Relaxed structures: R-3m RbSmS2(0001) on P-3m1 Ge2Sb2Te5(0001)

2 cells of RbSmS2(0001) on 2 of Ge2Sb2Te5(0001), with [11-20] along [11-20]; the film is strained by +2.5% and +2.5% in the plane and −1.5% along its normal. The learned potential PET-MAD placed the film on the substrate, for up to three pairs of terminations. DFT then relaxed up to 6 Å on each side of the interface, with the rest of the substrate held and the rest of the film rigid, and the same atoms of each slab alone.

The interface (8 Ge, 6 Rb, 12 S, 8 Sb, 6 Sm and 20 Te atoms), relaxed in r2SCAN+rVV10:
60
Lattice="4.2433 0 0 0 7.3495 0 0 0 71.68" pbc="T T F"
Te 2.125 1.227 7.762
Te 0.003 4.902 7.762
Sb 0.006 0.004 9.468
Sb 2.127 3.679 9.468
Te 0.002 2.452 11.484
Te 2.124 6.127 11.484
Ge 2.122 1.225 13.144
Ge 0 4.9 13.144
Te 0 0 14.863
Te 2.122 3.675 14.863
Ge 0 2.45 16.581
Ge 2.122 6.125 16.581
Te 2.122 1.225 18.241
Te 0 4.9 18.241
Sb 0 0 20.27
Sb 2.122 3.675 20.27
Te 0 2.45 21.973
Te 2.122 6.125 21.973
Te 2.122 1.225 25.083
Te 0 4.9 25.083
Sb 0 0 26.786
Sb 2.122 3.675 26.786
Te 0 2.45 28.815
Te 2.122 6.125 28.815
Ge 2.122 1.225 30.474
Ge 0 4.9 30.474
Te 0 0 32.193
Te 2.122 3.675 32.193
Ge 0 2.45 33.912
Ge 2.122 6.125 33.912
Te 2.122 1.226 35.606
Te 0 4.903 35.605
Sb 0 -0.001 37.582
Sb 2.122 3.719 37.586
Te 0.001 2.448 39.286
Te 2.122 6.146 39.324
Rb 2.134 3.573 42.25
S 0.014 2.346 44.269
S 2.136 5.968 44.31
Sm 2.136 1.067 45.676
Sm 0.014 4.789 45.749
S 2.136 3.523 47.194
S 0.014 7.241 47.181
Rb 0.015 2.318 49.452
Rb 2.136 5.993 49.452
S 2.136 1.092 51.742
S 0.014 4.767 51.742
Sm 2.137 3.544 53.212
Sm 0.015 7.219 53.212
S 0.015 2.318 54.683
S 2.137 5.993 54.683
Rb 2.136 1.093 56.972
Rb 0.015 4.768 56.972
S 2.135 3.565 59.243
S 0.013 7.195 59.246
Sm 0.012 2.288 60.615
Sm 2.133 6.019 60.684
S 2.137 1.113 62.014
S 0.013 4.742 62.062
Rb 2.135 3.502 64.04

The strained slab of R-3m RbSmS2(0001) alone (6 Rb, 12 S and 6 Sm atoms), relaxed in r2SCAN+rVV10:
24
Lattice="4.2433 0 0 0 7.3495 0 0 0 35.84" pbc="T T F"
Rb 2.14 3.577 7.014
S 0.019 2.34 8.942
S 2.14 5.963 8.998
Sm 2.14 1.056 10.387
Sm 0.018 4.787 10.462
S 2.14 3.51 11.887
S 0.019 7.238 11.876
Rb 0.02 2.312 14.156
Rb 2.142 5.987 14.156
S 2.141 1.085 16.446
S 0.02 4.76 16.446
Sm 2.142 3.537 17.917
Sm 0.02 7.212 17.917
S 0.021 2.312 19.387
S 2.142 5.987 19.387
Rb 2.142 1.087 21.676
Rb 0.02 4.762 21.676
S 2.14 3.558 23.947
S 0.018 7.188 23.95
Sm 0.017 2.281 25.319
Sm 2.139 6.012 25.388
S 2.143 1.106 26.718
S 0.019 4.735 26.766
Rb 2.14 3.495 28.745
